Relaxed structures: Pm-3m ZrIr3(110) on Im-3m W(110)

2 cells of ZrIr3(110) on 6 of W(110), with [1-10] along [1-1-1]; the film is strained by −1.9% and −1.9% in the plane and +1.2% along its normal. The learned potential PET-MAD placed the film on the substrate, for up to three pairs of terminations. DFT then relaxed up to 6 Å on each side of the interface, with the rest of the substrate held and the rest of the film rigid, and the same atoms of each slab alone.

The interface (30 Ir, 36 W and 10 Zr atoms), relaxed in r2SCAN+rVV10:
76
Lattice="-5.4713 0 0 0 -7.7376 0 0 0 40.32" pbc="T T F"
W -4.559 -6.445 7.296
W -1.823 -6.445 7.296
W -5.47 -3.866 7.296
W -2.735 -3.866 7.296
W -3.647 -1.287 7.296
W -0.911 -1.287 7.296
W -5.47 -7.736 9.447
W -2.734 -7.736 9.447
W -3.646 -5.157 9.447
W -0.911 -5.157 9.447
W -4.558 -2.578 9.447
W -1.823 -2.578 9.447
W -4.559 -6.448 11.675
W -1.824 -6.448 11.675
W -2.736 -3.869 11.675
W 0 -3.869 11.675
W -3.647 -1.29 11.675
W -0.912 -1.29 11.675
W -3.651 -5.152 13.906
W -0.913 -5.149 13.904
W -4.559 -2.579 13.917
W -1.825 -2.58 13.917
W -5.47 -0.009 13.904
W -2.733 -0.006 13.906
W -4.568 -6.447 16.099
W -1.816 -6.448 16.099
W -5.455 -3.855 16.169
W -2.717 -3.866 16.165
W -3.667 -1.292 16.164
W -0.93 -1.303 16.168
W -2.819 -7.696 18.284
W -0.082 -7.724 18.341
W -3.568 -5.2 18.287
W -0.832 -5.171 18.343
W -4.531 -2.586 18.479
W -1.853 -2.571 18.485
Ir -2.072 -4.513 20.439
Ir -4.742 -4.439 20.406
Ir -1.645 -0.705 20.407
Ir -4.316 -0.631 20.44
Ir -3.195 -6.441 21.786
Zr -0.459 -6.441 21.798
Ir -3.194 -2.572 21.78
Zr -0.459 -2.572 21.862
Ir -4.561 -4.516 23.221
Ir -1.823 -4.512 23.234
Ir -4.566 -0.631 23.234
Ir -1.828 -0.627 23.221
Zr -3.195 -6.44 24.637
Ir -0.459 -6.44 24.616
Zr -3.195 -2.572 24.623
Ir -0.459 -2.572 24.631
Ir -4.563 -4.507 26.046
Ir -1.826 -4.505 26.043
Ir -4.563 -0.638 26.046
Ir -1.826 -0.637 26.043
Ir -3.196 -6.44 27.455
Zr -0.46 -6.44 27.456
Ir -3.196 -2.571 27.455
Zr -0.46 -2.572 27.456
Ir -4.571 -4.507 28.853
Ir -1.816 -4.507 28.855
Ir -4.571 -0.638 28.853
Ir -1.816 -0.638 28.855
Zr -3.195 -6.44 30.246
Zr -3.195 -2.571 30.246
Ir -0.457 -6.441 30.316
Ir -0.457 -2.573 30.316
Ir -4.564 -4.509 31.728
Ir -1.821 -4.509 31.722
Ir -4.564 -0.64 31.728
Ir -1.821 -0.64 31.722
Ir -3.193 -6.442 32.948
Ir -3.193 -2.573 32.948
Zr -0.46 -6.441 33.038
Zr -0.46 -2.573 33.038

The strained slab of Pm-3m ZrIr3(110) alone (30 Ir and 10 Zr atoms), relaxed in r2SCAN+rVV10:
40
Lattice="-5.4713 0 0 0 -7.7376 0 0 0 25.6" pbc="T T F"
Ir -4.554 -4.504 6.532
Ir -1.842 -4.504 6.532
Ir -4.554 -0.635 6.532
Ir -1.842 -0.635 6.532
Zr -0.462 -6.439 7.81
Zr -0.462 -2.57 7.81
Ir -3.198 -6.439 7.852
Ir -3.198 -2.57 7.852
Ir -4.564 -4.504 9.229
Ir -1.832 -4.504 9.229
Ir -4.564 -0.635 9.229
Ir -1.832 -0.635 9.229
Ir -0.462 -6.439 10.638
Ir -0.462 -2.57 10.638
Zr -3.198 -6.439 10.661
Zr -3.198 -2.57 10.661
Ir -4.566 -4.505 12.047
Ir -1.83 -4.504 12.044
Ir -4.566 -0.636 12.047
Ir -1.83 -0.635 12.044
Ir -3.2 -6.438 13.456
Zr -0.464 -6.439 13.456
Ir -3.2 -2.569 13.456
Zr -0.464 -2.57 13.456
Ir -4.575 -4.505 14.854
Ir -1.82 -4.505 14.856
Ir -4.575 -0.637 14.854
Ir -1.82 -0.637 14.856
Zr -3.199 -6.438 16.247
Zr -3.199 -2.569 16.247
Ir -0.46 -6.439 16.317
Ir -0.46 -2.571 16.317
Ir -4.567 -4.507 17.729
Ir -1.825 -4.507 17.722
Ir -4.567 -0.638 17.729
Ir -1.825 -0.638 17.722
Ir -3.196 -6.44 18.948
Ir -3.196 -2.571 18.948
Zr -0.464 -6.44 19.039
Zr -0.464 -2.571 19.039
